Relaxed structures: Fm-3m Au(100) on Fm-3m SrSe(100)

5 cells of Au(100) on 2 of SrSe(100), with [031] along [001]; the film is strained by −3.8% and −3.8% in the plane and +5.7% along its normal. The learned potential PET-MAD placed the film on the substrate, for up to three pairs of terminations. DFT then relaxed up to 6 Å on each side of the interface, with the rest of the substrate held and the rest of the film rigid, and the same atoms of each slab alone.

The interface (Au30Se12Sr12), relaxed in r2SCAN+rVV10:
54
Lattice="4.4203 4.4203 0 -4.4203 4.4203 0 0 0 43.2" pbc="T T F"
Se 0.001 0.004 6.902
Se 0.001 4.425 6.902
Sr -2.209 2.214 6.983
Sr 2.212 2.214 6.983
Sr 0.005 0.005 10.021
Se -2.21 2.214 10.046
Se 2.211 2.214 10.046
Sr 0.005 4.425 10.021
Se 0 0 13.156
Sr -2.21 2.21 13.156
Sr 2.21 2.21 13.156
Se 0 4.42 13.156
Sr 0 0 16.282
Se -2.21 2.21 16.282
Se 2.21 2.21 16.282
Sr 0 4.42 16.282
Se -0.024 0.031 19.403
Sr -2.233 2.241 19.408
Sr 2.206 2.223 19.396
Se -0.004 4.433 19.408
Sr -0.03 0.079 22.535
Se 2.208 2.241 22.505
Se -2.276 2.286 22.521
Sr -0.038 4.438 22.546
Au -2.662 3.361 25.213
Au -1.77 6.043 25.155
Au -0.004 2.496 25.387
Au 3.528 4.267 25.507
Au 0.882 5.143 25.471
Au -0.933 4.291 27.471
Au -3.519 5.153 27.501
Au -0.017 6.921 27.546
Au 1.743 3.381 27.586
Au 2.646 6.06 27.593
Au -0.02 2.522 29.704
Au -2.67 3.407 29.701
Au 3.527 4.286 29.724
Au 0.854 5.168 29.719
Au -1.789 6.046 29.699
Au 1.747 3.403 31.882
Au -0.905 4.287 31.882
Au -3.557 5.171 31.882
Au 2.631 6.055 31.882
Au -0.021 6.939 31.882
Au -0.026 2.511 34.07
Au -2.678 3.395 34.07
Au 3.511 4.279 34.07
Au 0.858 5.163 34.07
Au -1.794 6.047 34.07
Au 1.744 3.395 36.263
Au -0.908 4.279 36.263
Au -3.56 5.163 36.263
Au 2.628 6.047 36.263
Au -0.024 6.931 36.263

The strained slab of Fm-3m Au(100) alone (Au30), relaxed in r2SCAN+rVV10:
30
Lattice="4.4203 4.4203 0 -4.4203 4.4203 0 0 0 24" pbc="T T F"
Au -0.021 2.535 6.576
Au -2.673 3.419 6.576
Au 3.515 4.303 6.576
Au 0.864 5.187 6.576
Au -1.789 6.071 6.576
Au 1.745 3.421 8.742
Au -0.907 4.306 8.741
Au -3.56 5.19 8.741
Au 2.629 6.074 8.742
Au -0.023 6.958 8.742
Au -0.025 2.542 10.909
Au -2.677 3.426 10.909
Au 3.511 4.31 10.91
Au 0.859 5.194 10.91
Au -1.793 6.078 10.909
Au 1.742 3.428 13.083
Au -0.91 4.312 13.083
Au -3.562 5.196 13.083
Au 2.626 6.08 13.083
Au -0.026 6.964 13.083
Au -0.031 2.536 15.272
Au -2.683 3.42 15.272
Au 3.505 4.304 15.272
Au 0.853 5.188 15.272
Au -1.799 6.072 15.272
Au 1.739 3.42 17.465
Au -0.913 4.304 17.465
Au -3.565 5.188 17.465
Au 2.623 6.072 17.465
Au -0.029 6.956 17.465
